Relaxed structures: R-3c Ti2O3(01-12) on Cmcm Gd3NbO7(010)

2 cells of Ti2O3(01-12) on 1 of Gd3NbO7(010), with [2-201] along [100]; the film is strained by +3.8% and −3.1% in the plane and +0.1% along its normal. The learned potential PET-MAD placed the film on the substrate, for up to three pairs of terminations. DFT then relaxed up to 6 Å on each side of the interface, with the rest of the substrate held and the rest of the film rigid, and the same atoms of each slab alone.

The interface (24 Gd, 8 Nb, 104 O and 32 Ti atoms), relaxed in r2SCAN+rVV10:
168
Lattice="7.4295 0 0 0 7.5122 0 0 0 50.4" pbc="T T F"
O 7.335 5.635 6.714
Gd 1.547 5.61 7.974
Gd 5.756 5.65 8.042
O 3.644 5.625 8.743
O 1.539 0.115 8.973
O 1.534 3.604 8.992
O 5.805 3.636 9.029
O 5.791 0.143 9.072
O 7.403 5.635 9.621
Nb 7.361 0.064 10.168
Nb 7.415 3.691 10.156
Gd 3.456 7.41 10.246
Gd 3.731 3.886 10.29
O 7.427 1.883 10.931
O 3.72 1.876 11.341
O 1.549 7.329 11.531
O 1.428 4.003 11.562
O 5.974 3.968 11.584
O 3.734 5.658 11.599
O 6.204 7.237 11.678
Gd 1.722 1.889 12.636
Gd 5.713 1.872 12.635
Gd 5.481 5.612 13.019
Gd 1.943 5.657 12.99
O 0 1.878 14.01
O 2.255 0.239 14.139
O 5.174 0.239 14.139
O 2.255 3.517 14.139
O 5.174 3.517 14.139
O 0 5.634 14.078
O 3.715 5.634 14.746
Gd 0 0 15.444
Nb 3.715 0 15.444
Gd 0 3.756 15.444
Nb 3.715 3.756 15.444
O 3.715 1.878 16.141
O 2.255 3.995 16.748
O 5.174 3.995 16.748
O 2.255 7.274 16.748
O 5.174 7.274 16.748
O 0 1.878 16.809
O 0 5.634 16.877
Gd 1.99 1.878 17.888
Gd 5.439 1.878 17.888
Gd 1.725 5.634 18.271
Gd 5.705 5.634 18.271
O 3.715 1.878 19.282
O 3.715 5.634 19.349
O 1.46 0.239 19.411
O 5.97 0.239 19.411
O 1.46 3.517 19.411
O 5.97 3.517 19.411
O 0 5.634 20.017
Nb 0 0 20.715
Gd 3.715 0 20.715
Nb 0 3.756 20.715
Gd 3.715 3.756 20.715
O 0 1.878 21.413
O 1.46 3.995 22.019
O 5.97 3.995 22.019
O 1.46 7.274 22.019
O 5.97 7.274 22.019
O 3.715 1.878 22.081
O 3.715 5.634 22.148
Gd 1.767 1.891 23.14
Gd 5.659 1.865 23.157
Gd 2.008 5.645 23.55
Gd 5.421 5.617 23.582
O 7.425 1.935 24.531
O 4.938 3.491 24.523
O 2.214 3.56 24.644
O 2.219 0.241 24.665
O 5.201 0.221 24.772
O 7.427 5.633 24.775
O 3.699 5.653 25.333
Gd 0.2 0.136 25.804
Gd 0.176 3.672 25.904
Nb 3.708 3.781 26.04
Nb 3.775 7.447 26.159
O 3.72 1.882 26.627
O 5.364 3.925 27.072
O 2.091 3.846 27.193
O 2.108 7.353 27.223
O 0.026 1.853 27.307
O 5.068 7.382 27.527
Gd 5.484 2.027 28.248
Gd 1.984 1.792 28.314
O 3.689 2.616 29.371
O 1.13 1.484 30.487
O 6.104 2.696 30.452
O 4.786 5.16 30.6
O 2.331 6.475 30.551
Ti 4.226 3.369 30.934
Ti 0.395 3.259 31.149
Ti 4.119 6.925 31.094
Ti 0.61 7.133 31.084
O 6.106 7.45 31.473
O 2.368 3.699 31.644
O 0.108 5.155 31.558
O 3.824 1.305 31.717
Ti 5.705 1.749 32.307
Ti 2.021 1.756 32.346
Ti 2.016 5.53 32.339
Ti 5.709 5.516 32.338
O 5.073 3.624 32.829
O 0.144 2.404 32.873
O 3.855 6.184 32.897
O 1.337 7.407 32.88
O 5.17 1.176 34.192
O 2.609 2.361 34.194
O 1.415 4.931 34.197
O 6.324 6.129 34.186
Ti 0.757 3.08 34.701
Ti 4.463 3.051 34.662
Ti 0.727 6.81 34.7
Ti 4.473 6.843 34.701
O 0.353 1.145 35.379
O 6.357 3.461 35.381
O 4.066 4.896 35.365
O 2.64 7.217 35.387
Ti 5.948 1.532 36.059
Ti 2.249 1.557 36.066
Ti 2.233 5.288 36.059
Ti 5.963 5.313 36.066
O 4.091 2.26 36.53
O 1.545 3.433 36.531
O 0.376 6.016 36.53
O 5.26 7.189 36.531
O 1.687 0.925 37.897
O 6.562 2.096 37.896
O 5.402 4.681 37.897
O 2.848 5.852 37.896
Ti 0.973 2.801 38.363
Ti 4.705 2.828 38.37
Ti 0.991 6.584 38.37
Ti 4.688 6.557 38.363
O 4.306 0.907 39.062
O 2.868 3.211 39.08
O 0.592 4.663 39.062
O 6.583 6.967 39.08
Ti 2.463 1.261 39.736
Ti 6.217 1.31 39.743
Ti 6.178 5.017 39.736
Ti 2.502 5.066 39.743
O 0.621 2.001 40.254
O 5.507 3.18 40.254
O 4.336 5.757 40.254
O 1.792 6.936 40.254
O 5.668 0.632 41.564
O 3.137 1.822 41.561
O 1.953 4.388 41.564
O 6.852 5.578 41.561
Ti 1.267 2.525 42.118
Ti 4.996 2.522 42.114
Ti 1.282 6.279 42.114
Ti 4.981 6.281 42.118
O 0.901 0.615 42.901
O 6.868 2.891 42.911
O 4.616 4.371 42.901
O 3.154 6.647 42.911
Ti 2.92 1.084 43.349
Ti 6.635 4.84 43.349
Ti 6.399 0.838 43.354
Ti 2.684 4.594 43.354
O 4.707 1.552 43.886
O 2.238 2.799 43.876
O 0.992 5.308 43.886
O 5.952 6.555 43.876

The strained slab of R-3c Ti2O3(01-12) alone (48 O and 32 Ti atoms), relaxed in r2SCAN+rVV10:
80
Lattice="7.4295 0 0 0 7.5122 0 0 0 26.88" pbc="T T F"
O 1.193 1.351 6.782
O 6.158 2.613 6.772
O 4.907 5.107 6.782
O 2.443 6.369 6.772
Ti 0.504 3.096 7.307
Ti 4.434 3.323 7.305
Ti 4.219 6.852 7.307
Ti 0.72 7.079 7.305
O 3.941 1.282 7.762
O 2.511 3.593 7.766
O 0.227 5.038 7.762
O 6.226 7.349 7.766
Ti 2.129 1.68 8.539
Ti 5.827 1.669 8.536
Ti 2.112 5.425 8.536
Ti 5.844 5.436 8.539
O 0.267 2.34 9.1
O 5.187 3.55 9.095
O 3.982 6.096 9.1
O 1.472 7.307 9.095
O 5.253 1.077 10.412
O 2.723 2.269 10.411
O 1.538 4.833 10.412
O 6.438 6.025 10.411
Ti 0.87 2.984 10.918
Ti 4.558 2.951 10.916
Ti 0.844 6.707 10.916
Ti 4.585 6.74 10.918
O 0.462 1.043 11.593
O 6.47 3.361 11.606
O 4.177 4.799 11.593
O 2.755 7.117 11.606
Ti 6.06 1.43 12.28
Ti 2.361 1.455 12.288
Ti 2.346 5.186 12.28
Ti 6.076 5.211 12.288
O 4.203 2.158 12.752
O 1.658 3.331 12.753
O 0.489 5.914 12.752
O 5.373 7.087 12.753
O 1.8 0.823 14.119
O 6.675 1.994 14.117
O 5.515 4.579 14.119
O 2.96 5.75 14.117
Ti 1.086 2.699 14.585
Ti 4.818 2.726 14.591
Ti 1.103 6.482 14.591
Ti 4.801 6.455 14.585
O 4.419 0.805 15.284
O 2.981 3.109 15.302
O 0.704 4.561 15.284
O 6.695 6.865 15.302
Ti 2.576 1.159 15.958
Ti 6.33 1.208 15.965
Ti 6.291 4.915 15.958
Ti 2.615 4.965 15.965
O 0.734 1.899 16.476
O 5.62 3.078 16.476
O 4.449 5.655 16.476
O 1.905 6.834 16.476
O 5.78 0.53 17.785
O 3.25 1.72 17.783
O 2.066 4.286 17.785
O 6.965 5.476 17.783
Ti 1.379 2.423 18.34
Ti 5.109 2.42 18.335
Ti 1.394 6.176 18.335
Ti 5.094 6.179 18.34
O 1.014 0.513 19.122
O 6.981 2.789 19.133
O 4.729 4.269 19.122
O 3.266 6.545 19.133
Ti 6.511 0.736 19.575
Ti 3.033 0.982 19.57
Ti 2.796 4.492 19.575
Ti 6.748 4.738 19.57
O 4.82 1.45 20.107
O 2.35 2.697 20.097
O 1.105 5.206 20.107
O 6.065 6.453 20.097
